Relaxed structures: Cmcm CrB(010) on F-43m BP(100)

5 cells of CrB(010) on 4 of BP(100), with [201] along [01-1]; the film is strained by −1.2% and −1.4% in the plane and +0.8% along its normal. The learned potential PET-MAD placed the film on the substrate, for up to three pairs of terminations. DFT then relaxed up to 6 Å on each side of the interface, with the rest of the substrate held and the rest of the film rigid, and the same atoms of each slab alone.

The interface (70 B, 30 Cr and 40 P atoms), relaxed in r2SCAN+rVV10:
140
Lattice="0 6.4021 0 -6.4021 0 0 0 0 46.08" pbc="T T F"
B -3.207 3.197 6.584
B -0.006 6.398 6.584
P -3.199 1.452 6.861
P -0.001 1.741 6.858
P -6.4 4.653 6.861
P -3.202 4.942 6.858
B -4.802 1.599 8.054
B -1.598 1.602 8.057
B -4.799 4.803 8.057
B -1.601 4.8 8.054
P -4.797 0 9.2
P -1.602 0 9.199
P -4.803 3.201 9.199
P -1.596 3.201 9.2
B -3.2 0.001 10.325
B 0 0 10.324
B -6.401 3.202 10.325
B -3.201 3.201 10.324
P -3.201 1.601 11.455
P 0 1.601 11.455
P -3.201 4.802 11.455
P 0 4.802 11.455
B -4.802 1.601 12.587
B -1.601 1.601 12.587
B -4.802 4.802 12.587
B -1.601 4.802 12.587
P -4.802 0 13.719
P -1.601 0 13.719
P -4.802 3.201 13.719
P -1.601 3.201 13.719
B -3.201 0 14.851
B 0 0 14.851
B -3.201 3.201 14.851
B 0 3.201 14.851
P -3.201 1.601 15.982
P 0 1.601 15.982
P -3.201 4.802 15.982
P 0 4.802 15.982
B -4.802 1.601 17.114
B -1.601 1.601 17.114
B -4.802 4.802 17.114
B -1.601 4.802 17.114
P -4.802 0 18.246
P -1.601 0 18.246
P -4.802 3.201 18.246
P -1.601 3.201 18.246
B -3.201 0 19.377
B 0 0 19.377
B -3.201 3.201 19.377
B 0 3.201 19.377
P -3.201 1.601 20.509
P 0 1.601 20.509
P -3.201 4.802 20.509
P 0 4.802 20.509
B -4.802 1.601 21.641
B -1.601 1.601 21.641
B -4.802 4.802 21.641
B -1.601 4.802 21.641
P -4.814 0.008 22.766
P -1.597 0.002 22.785
P -4.788 3.193 22.766
P -1.604 3.199 22.785
B -6.39 0.009 23.939
B -3.224 0.001 23.88
B -6.378 3.201 23.881
B -3.212 3.192 23.939
P -6.365 4.763 25.028
P -3.238 4.841 25.028
P -3.221 1.545 25.06
P -6.38 1.656 25.06
B -1.601 4.801 26.051
B -1.6 1.6 26.167
B -4.801 1.601 26.257
B -4.801 4.802 26.269
P -1.923 3.258 27.193
P -1.278 6.345 27.193
P -4.605 3.209 27.423
P -4.997 6.395 27.423
B -0.784 3.483 28.622
B -2.417 6.122 28.621
Cr -2.854 4.133 29.526
Cr -0.347 5.472 29.525
Cr -4.181 0.283 29.577
Cr -1.6 1.602 29.59
Cr -5.422 2.921 29.577
B -6.088 1 30.178
B -3.514 2.204 30.178
B -4.801 4.803 30.187
B -0.951 3.55 30.277
B -2.25 6.056 30.277
B -0.952 0.335 31.207
B -4.801 1.602 31.189
B -2.249 2.869 31.207
B -6.063 4.178 31.215
B -3.54 5.428 31.216
Cr -4.152 3.51 31.846
Cr -5.45 6.096 31.846
Cr -2.878 0.956 31.871
Cr -0.323 2.248 31.871
Cr -1.6 4.803 31.868
Cr -0.96 0.322 33.482
Cr -4.801 1.602 33.478
Cr -2.24 2.881 33.482
Cr -6.081 4.16 33.481
Cr -3.522 5.445 33.481
B -2.881 0.961 34.121
B -0.32 2.242 34.121
B -4.161 3.522 34.121
B -1.6 4.803 34.121
B -5.442 6.083 34.121
B -4.162 0.322 35.141
B -1.601 1.602 35.141
B -5.442 2.882 35.141
B -2.881 4.163 35.141
B -0.32 5.443 35.141
Cr -6.081 0.962 35.772
Cr -3.52 2.243 35.772
Cr -0.96 3.523 35.772
Cr -4.801 4.803 35.772
Cr -2.24 6.084 35.772
Cr -4.161 0.323 37.379
Cr -1.6 1.603 37.379
Cr -5.441 2.883 37.379
Cr -2.88 4.164 37.379
Cr -0.32 5.444 37.379
B -6.082 0.961 38.038
B -3.521 2.241 38.038
B -0.96 3.522 38.038
B -4.801 4.802 38.038
B -2.241 6.082 38.038
B -0.959 0.319 39.124
B -4.8 1.599 39.124
B -2.239 2.88 39.124
B -6.08 4.16 39.124
B -3.52 5.441 39.124
Cr -2.88 0.96 39.57
Cr -0.319 2.24 39.57
Cr -4.16 3.521 39.57
Cr -1.599 4.801 39.57
Cr -5.441 6.082 39.57

The strained slab of Cmcm CrB(010) alone (30 B and 30 Cr atoms), relaxed in r2SCAN+rVV10:
60
Lattice="0 6.4021 0 -6.4021 0 0 0 0 23.04" pbc="T T F"
Cr -4.162 0.324 6.574
Cr -1.601 1.604 6.574
Cr -5.442 2.884 6.574
Cr -2.881 4.165 6.574
Cr -0.321 5.445 6.574
B -6.082 0.964 7.023
B -3.522 2.244 7.022
B -0.961 3.525 7.023
B -4.802 4.805 7.024
B -2.241 6.086 7.023
B -0.961 0.324 8.082
B -4.802 1.604 8.082
B -2.241 2.884 8.082
B -6.083 4.165 8.082
B -3.522 5.445 8.082
Cr -2.881 0.963 8.761
Cr -0.321 2.244 8.761
Cr -4.162 3.524 8.761
Cr -1.601 4.805 8.762
Cr -5.442 6.085 8.762
Cr -0.961 0.324 10.369
Cr -4.802 1.604 10.369
Cr -2.241 2.884 10.369
Cr -6.082 4.165 10.369
Cr -3.522 5.445 10.369
B -2.881 0.964 11.012
B -0.321 2.244 11.012
B -4.162 3.524 11.012
B -1.601 4.805 11.012
B -5.442 6.085 11.012
B -4.162 0.324 12.032
B -1.601 1.604 12.032
B -5.443 2.885 12.032
B -2.882 4.165 12.032
B -0.321 5.445 12.032
Cr -6.082 0.964 12.663
Cr -3.521 2.245 12.663
Cr -0.96 3.525 12.663
Cr -4.801 4.806 12.663
Cr -2.241 6.086 12.663
Cr -4.162 0.325 14.269
Cr -1.601 1.605 14.269
Cr -5.442 2.886 14.269
Cr -2.881 4.166 14.269
Cr -0.32 5.446 14.269
B -6.083 0.963 14.929
B -3.522 2.243 14.929
B -0.961 3.524 14.929
B -4.802 4.804 14.929
B -2.241 6.085 14.929
B -0.96 0.321 16.015
B -4.801 1.602 16.015
B -2.24 2.882 16.015
B -6.081 4.162 16.015
B -3.52 5.443 16.015
Cr -2.88 0.962 16.46
Cr -0.32 2.243 16.46
Cr -4.161 3.523 16.46
Cr -1.6 4.803 16.46
Cr -5.441 6.084 16.46

The interface (70 B, 30 Cr and 40 P atoms), relaxed in r2SCAN+rVV10:
140
Lattice="0 6.4021 0 -6.4021 0 0 0 0 46.08" pbc="T T F"
B -3.207 3.197 6.538
B -0.006 6.398 6.538
P -3.199 1.452 6.815
P -0.001 1.741 6.813
P -6.4 4.653 6.815
P -3.202 4.942 6.813
B -4.802 1.599 8.008
B -1.598 1.602 8.011
B -4.799 4.803 8.011
B -1.601 4.8 8.008
P -4.797 0 9.154
P -1.602 0 9.153
P -4.803 3.201 9.153
P -1.596 3.201 9.154
B -3.2 0.001 10.279
B 0 0 10.278
B -6.401 3.202 10.279
B -3.201 3.201 10.278
P -3.201 1.601 11.409
P 0 1.601 11.409
P -3.201 4.802 11.409
P 0 4.802 11.409
B -4.802 1.601 12.541
B -1.601 1.601 12.541
B -4.802 4.802 12.541
B -1.601 4.802 12.541
P -4.802 0 13.673
P -1.601 0 13.673
P -4.802 3.201 13.673
P -1.601 3.201 13.673
B -3.201 0 14.805
B 0 0 14.805
B -3.201 3.201 14.805
B 0 3.201 14.805
P -3.201 1.601 15.936
P 0 1.601 15.936
P -3.201 4.802 15.936
P 0 4.802 15.936
B -4.802 1.601 17.068
B -1.601 1.601 17.068
B -4.802 4.802 17.068
B -1.601 4.802 17.068
P -4.802 0 18.2
P -1.601 0 18.2
P -4.802 3.201 18.2
P -1.601 3.201 18.2
B -3.201 0 19.332
B 0 0 19.332
B -3.201 3.201 19.332
B 0 3.201 19.332
P -3.201 1.601 20.463
P 0 1.601 20.463
P -3.201 4.802 20.463
P 0 4.802 20.463
B -4.802 1.601 21.595
B -1.601 1.601 21.595
B -4.802 4.802 21.595
B -1.601 4.802 21.595
P -1.599 0.005 22.728
P -4.798 3.201 22.728
P -1.605 3.201 22.728
P -4.805 6.397 22.727
B -0.001 3.201 23.846
B -3.202 6.401 23.848
B -0.001 -0.001 23.869
B -3.202 3.201 23.874
P -6.398 1.618 24.991
P -3.205 1.58 24.996
P -3.2 4.821 24.997
P -0.006 4.783 24.991
B -1.596 1.548 26.104
B -4.804 1.638 26.145
B -1.601 4.762 26.145
B -4.809 4.853 26.105
P -1.673 3.114 27.25
P -4.734 3.286 27.25
P -4.893 0.04 27.274
P -1.512 6.361 27.274
B -0.002 3.2 28.177
B -3.203 6.401 28.169
B -3.203 3.2 28.7
B -1.986 0.676 29.177
B -5.797 1.918 29.246
B -0.61 4.481 29.247
B -4.42 5.723 29.176
Cr -0.002 6.401 29.214
Cr -1.329 2.589 29.642
Cr -5.077 3.81 29.641
Cr -3.835 1.311 29.762
Cr -2.571 5.088 29.762
Cr -1.917 0.642 31.346
Cr -5.779 1.905 31.344
Cr -3.204 3.199 31.313
Cr -0.628 4.493 31.345
Cr -4.49 5.756 31.346
B -1.281 2.571 31.942
B -5.126 3.827 31.942
B -0.003 6.4 31.949
B -3.842 1.275 31.966
B -2.565 5.123 31.966
B -5.13 0.635 32.978
B -2.558 1.92 32.972
B -0.003 3.199 32.973
B -3.849 4.477 32.972
B -1.278 5.763 32.978
Cr -0.646 1.283 33.62
Cr -4.478 2.558 33.616
Cr -1.929 3.84 33.616
Cr -5.761 5.115 33.62
Cr -3.204 6.4 33.617
Cr -5.124 0.638 35.242
Cr -2.563 1.919 35.242
Cr -0.003 3.199 35.242
Cr -3.844 4.479 35.242
Cr -1.283 5.76 35.242
B -0.643 1.278 35.867
B -4.484 2.558 35.867
B -1.923 3.838 35.867
B -5.764 5.119 35.867
B -3.204 6.399 35.867
B -1.923 0.637 36.923
B -5.764 1.917 36.923
B -3.204 3.198 36.923
B -0.643 4.478 36.923
B -4.484 5.759 36.923
Cr -3.844 1.277 37.492
Cr -1.283 2.557 37.492
Cr -5.124 3.838 37.492
Cr -2.563 5.118 37.492
Cr -0.003 6.399 37.492
Cr -1.919 0.639 39.203
Cr -5.76 1.92 39.203
Cr -3.199 3.2 39.203
Cr -0.638 4.481 39.203
Cr -4.48 5.761 39.203
B -3.841 1.279 39.586
B -1.28 2.559 39.586
B -5.121 3.84 39.586
B -2.56 5.12 39.586
B -6.401 6.401 39.586

The strained slab of Cmcm CrB(010) alone (30 B and 30 Cr atoms), relaxed in r2SCAN+rVV10:
60
Lattice="0 6.4021 0 -6.4021 0 0 0 0 24" pbc="T T F"
B -1.927 0.637 6.782
B -5.768 1.918 6.782
B -3.207 3.198 6.782
B -0.646 4.479 6.782
B -4.487 5.759 6.782
Cr -3.847 1.278 7.233
Cr -1.286 2.558 7.233
Cr -5.127 3.839 7.233
Cr -2.567 5.119 7.233
Cr -0.006 6.399 7.233
Cr -1.927 0.637 8.907
Cr -5.768 1.918 8.907
Cr -3.208 3.198 8.907
Cr -0.647 4.479 8.908
Cr -4.488 5.759 8.908
B -3.848 1.278 9.519
B -1.287 2.558 9.519
B -5.128 3.838 9.519
B -2.567 5.119 9.519
B -0.006 6.399 9.519
B -5.128 0.637 10.549
B -2.567 1.918 10.549
B -0.006 3.198 10.549
B -3.848 4.479 10.549
B -1.287 5.759 10.549
Cr -0.646 1.278 11.183
Cr -4.488 2.558 11.183
Cr -1.927 3.838 11.183
Cr -5.768 5.119 11.183
Cr -3.207 6.399 11.183
Cr -5.128 0.638 12.812
Cr -2.567 1.918 12.812
Cr -0.006 3.199 12.812
Cr -3.848 4.479 12.812
Cr -1.287 5.759 12.812
B -0.647 1.277 13.436
B -4.488 2.557 13.436
B -1.927 3.838 13.436
B -5.768 5.118 13.436
B -3.208 6.399 13.436
B -1.927 0.636 14.492
B -5.768 1.917 14.492
B -3.207 3.197 14.492
B -0.646 4.478 14.492
B -4.488 5.758 14.492
Cr -3.848 1.276 15.061
Cr -1.287 2.557 15.061
Cr -5.128 3.837 15.061
Cr -2.567 5.117 15.061
Cr -0.006 6.398 15.061
Cr -1.923 0.639 16.773
Cr -5.764 1.919 16.773
Cr -3.203 3.2 16.773
Cr -0.642 4.48 16.773
Cr -4.484 5.76 16.773
B -3.844 1.278 17.155
B -1.284 2.559 17.155
B -5.125 3.839 17.155
B -2.564 5.12 17.155
B -0.003 6.4 17.155

The interface (70 B, 30 Cr and 40 P atoms), relaxed in r2SCAN+rVV10:
140
Lattice="0 6.4021 0 -6.4021 0 0 0 0 48" pbc="T T F"
P -3.2 1.593 7.073
P -6.401 4.794 7.073
B -4.329 1.6 8.543
B -2.072 1.602 8.546
B -5.274 4.803 8.546
B -1.128 4.801 8.543
P -4.801 0 9.523
P -1.599 0 9.521
P -4.8 3.201 9.521
P -1.599 3.201 9.523
B -6.401 0.044 10.677
B -6.401 3.156 10.678
B -3.2 3.245 10.677
B -3.2 6.357 10.678
P -3.2 1.6 11.789
P 0 1.599 11.828
P -6.401 4.801 11.789
P -3.201 4.801 11.828
B -4.802 1.601 12.94
B -1.601 1.601 12.94
B -4.802 4.802 12.94
B -1.601 4.802 12.94
P -4.802 0 14.072
P -1.601 0 14.072
P -4.802 3.201 14.072
P -1.601 3.201 14.072
B -3.201 0 15.203
B 0 0 15.203
B -3.201 3.201 15.203
B 0 3.201 15.203
P -3.201 1.601 16.335
P 0 1.601 16.335
P -3.201 4.802 16.335
P 0 4.802 16.335
B -4.802 1.601 17.467
B -1.601 1.601 17.467
B -4.802 4.802 17.467
B -1.601 4.802 17.467
P -4.802 0 18.599
P -1.601 0 18.599
P -4.802 3.201 18.599
P -1.601 3.201 18.599
B -3.201 0 19.73
B 0 0 19.73
B -3.201 3.201 19.73
B 0 3.201 19.73
P -3.201 1.601 20.862
P 0 1.601 20.862
P -3.201 4.802 20.862
P 0 4.802 20.862
B -4.802 1.601 21.994
B -1.601 1.601 21.994
B -4.802 4.802 21.994
B -1.601 4.802 21.994
P -4.802 0 23.125
P -1.601 0 23.125
P -4.802 3.201 23.125
P -1.601 3.201 23.125
B -6.394 3.22 24.243
B -3.209 3.183 24.243
B -3.207 0.012 24.273
B -6.396 6.391 24.273
P -6.394 1.631 25.346
P -3.21 4.772 25.346
P -3.214 1.628 25.443
P -6.39 4.776 25.443
B -1.52 1.66 26.5
B -1.682 4.744 26.5
B -4.897 1.645 26.559
B -4.707 4.759 26.559
P -1.601 0.001 27.496
P -4.802 0.001 27.615
P -1.601 3.202 27.778
P -4.802 3.202 27.851
B -3.163 0.611 28.608
B -0.038 5.793 28.609
B -3.155 2.567 28.877
B -0.047 3.838 28.878
P -0.297 0.863 29.778
P -2.908 5.542 29.779
Cr -2.297 1.269 30.895
Cr -0.907 5.136 30.895
Cr -6.091 2.596 30.992
Cr -3.515 3.81 30.992
Cr -4.803 0.002 31.072
B -4.192 1.936 31.607
B -1.602 3.203 31.601
B -5.415 4.469 31.607
B -0.343 0.654 31.724
B -2.862 5.752 31.724
B -2.881 2.551 32.6
B -0.324 3.854 32.601
B -1.602 0.002 32.672
B -5.44 1.305 32.664
B -4.167 5.1 32.664
Cr -3.524 0.647 33.289
Cr -0.978 1.937 33.278
Cr -4.803 3.203 33.289
Cr -2.227 4.469 33.278
Cr -6.083 5.758 33.289
Cr -1.602 0.002 34.914
Cr -5.443 1.28 34.918
Cr -2.888 2.56 34.903
Cr -0.317 3.846 34.903
Cr -4.164 5.125 34.918
B -3.523 0.642 35.549
B -0.962 1.922 35.549
B -4.803 3.203 35.549
B -2.243 4.483 35.549
B -6.084 5.763 35.549
B -4.804 0.002 36.569
B -2.243 1.282 36.569
B -6.084 2.563 36.569
B -3.523 3.843 36.569
B -0.963 5.124 36.569
Cr -0.321 0.642 37.2
Cr -4.162 1.923 37.2
Cr -1.602 3.203 37.2
Cr -5.443 4.484 37.2
Cr -2.882 5.764 37.2
Cr -4.803 0.003 38.807
Cr -2.242 1.283 38.807
Cr -6.083 2.564 38.807
Cr -3.523 3.844 38.807
Cr -0.962 5.125 38.807
B -0.322 0.641 39.466
B -4.163 1.922 39.466
B -1.602 3.202 39.466
B -5.444 4.482 39.466
B -2.883 5.763 39.466
B -1.601 -0.001 40.552
B -5.442 1.28 40.552
B -2.881 2.56 40.552
B -0.321 3.841 40.552
B -4.162 5.121 40.552
Cr -3.522 0.64 40.998
Cr -0.961 1.921 40.998
Cr -4.802 3.201 40.998
Cr -2.241 4.481 40.998
Cr -6.083 5.762 40.998
